Relaxed structures from a DFT study of F2 adsorbed on Si(110), with one H on each top Si atom

They can include metastable forms and reference structures, such as a clean host or a free molecule. Learned potentials proposed many of the starting structures, and made any amorphous part.

A slab (F2H24Si60), relaxed in r2SCAN+rVV10 with the first 24 atoms held:
86
Lattice="11.531 0 0 0 10.8715 0 0 0 27" pbc="T T F"
H 0 0.874 5
H 3.844 0.874 5
H 7.687 0.874 5
H 1.922 3.203 5
H 5.766 3.203 5
H 9.609 3.203 5
H 0 6.309 5
H 3.844 6.309 5
H 7.687 6.309 5
H 1.922 8.639 5
H 5.766 8.639 5
H 9.609 8.639 5
Si 0 0 6.214
Si 3.844 0 6.214
Si 7.687 0 6.214
Si 1.922 4.077 6.214
Si 5.766 4.077 6.214
Si 9.609 4.077 6.214
Si 0 5.436 6.214
Si 3.844 5.436 6.214
Si 7.687 5.436 6.214
Si 1.922 9.513 6.214
Si 5.766 9.513 6.214
Si 9.609 9.513 6.214
Si 0 1.359 8.13
Si 3.84 1.356 8.129
Si 7.691 1.356 8.129
Si 1.921 2.72 8.13
Si 5.766 2.708 8.109
Si 9.61 2.719 8.13
Si 0 6.794 8.13
Si 3.842 6.797 8.133
Si 7.689 6.797 8.134
Si 1.919 8.155 8.13
Si 5.766 8.152 8.127
Si 9.612 8.155 8.13
Si 1.923 4.081 10.049
Si 5.765 4.079 10.005
Si 9.608 4.081 10.049
Si 5.766 9.509 10.045
Si 3.841 10.863 10.044
Si 7.69 10.863 10.045
Si 0 0.009 10.055
Si 0 5.439 10.054
Si 3.845 5.435 10.055
Si 7.685 5.435 10.055
Si 1.916 9.509 10.054
Si 9.615 9.509 10.054
Si 5.765 2.675 11.871
Si 3.836 1.344 11.966
Si 7.694 1.344 11.966
Si 0 1.383 11.969
Si 1.935 2.726 11.969
Si 9.595 2.726 11.969
Si 0 6.787 11.982
Si 3.856 6.791 11.982
Si 7.675 6.79 11.982
Si 1.924 8.149 11.976
Si 9.607 8.149 11.976
Si 5.766 8.162 11.972
H 5.764 3.611 13.037
Si 0 0.012 13.867
Si 1.944 4.072 13.894
Si 9.587 4.071 13.894
Si 0 5.396 13.883
Si 1.915 9.535 13.879
Si 5.765 9.519 13.888
Si 9.616 9.535 13.879
Si 3.846 10.865 13.889
Si 7.685 10.865 13.889
Si 3.722 5.609 14.018
Si 7.809 5.609 14.019
Si 5.766 4.945 15.016
H 3.252 6.649 14.988
H 8.279 6.649 14.988
H 0 0.877 15.086
H 3.848 0.88 15.091
H 7.682 0.88 15.091
H 1.932 3.192 15.1
H 9.6 3.192 15.101
H 0 6.267 15.097
H 5.765 8.628 15.089
H 1.884 8.687 15.107
H 9.647 8.687 15.106
F 5.766 3.397 15.423
F 5.765 5.699 16.428

A slab (F2H24Si60), relaxed in r2SCAN+rVV10 with the first 24 atoms held:
86
Lattice="11.531 0 0 0 10.8715 0 0 0 27" pbc="T T F"
H 0 0.874 5
H 3.844 0.874 5
H 7.687 0.874 5
H 1.922 3.203 5
H 5.766 3.203 5
H 9.609 3.203 5
H 0 6.309 5
H 3.844 6.309 5
H 7.687 6.309 5
H 1.922 8.639 5
H 5.766 8.639 5
H 9.609 8.639 5
Si 0 0 6.214
Si 3.844 0 6.214
Si 7.687 0 6.214
Si 1.922 4.077 6.214
Si 5.766 4.077 6.214
Si 9.609 4.077 6.214
Si 0 5.436 6.214
Si 3.844 5.436 6.214
Si 7.687 5.436 6.214
Si 1.922 9.513 6.214
Si 5.766 9.513 6.214
Si 9.609 9.513 6.214
Si 0.002 1.357 8.132
Si 3.839 1.361 8.129
Si 7.689 1.366 8.125
Si 1.919 2.72 8.131
Si 5.761 2.717 8.129
Si 9.615 2.72 8.131
Si 0.007 6.79 8.133
Si 3.834 6.794 8.13
Si 7.692 6.797 8.123
Si 5.763 8.144 8.115
Si 1.919 8.162 8.136
Si 9.616 8.153 8.13
Si 3.823 0.003 10.05
Si 7.697 0.002 10.039
Si 7.689 5.419 10.026
Si 5.758 9.54 10.004
Si 9.622 9.52 10.044
Si 0.007 0.016 10.062
Si 1.926 4.059 10.066
Si 5.755 4.075 10.05
Si 9.621 4.076 10.054
Si 0.012 5.438 10.063
Si 3.833 5.437 10.051
Si 1.912 9.501 10.073
Si 7.693 1.38 11.946
Si 7.703 6.813 11.913
Si 5.747 8.115 11.879
Si 0.004 1.34 12.014
Si 3.849 1.314 12.003
Si 1.925 2.704 12.002
Si 5.752 2.703 11.967
Si 9.623 2.731 11.988
Si 0.027 6.809 11.975
Si 3.791 6.805 11.964
Si 9.628 8.161 11.962
Si 1.913 8.228 12.052
Si 5.765 9.655 13.615
Si 7.65 5.433 13.803
Si 7.736 0.002 13.86
Si 1.911 4.095 13.905
Si 5.734 4.087 13.862
Si 9.605 4.123 13.897
Si 3.828 5.446 13.882
Si -0.001 5.458 13.9
Si 9.656 9.52 13.878
Si 0.099 10.804 13.903
Si 3.727 10.761 13.923
Si 1.898 9.298 14.156
H 7.572 6.39 15.003
H 6.636 7.524 15.01
H 3.936 0.796 15.095
H 7.615 0.849 15.084
H 11.527 0.835 15.094
H 1.925 3.229 15.122
H 5.789 3.244 15.094
H 9.546 3.264 15.118
H 3.886 6.312 15.095
H 11.512 6.32 15.115
H 9.576 8.634 15.081
F 6.035 8.274 15.159
H 1.94 7.894 15.938
F 1.974 7.257 16.65
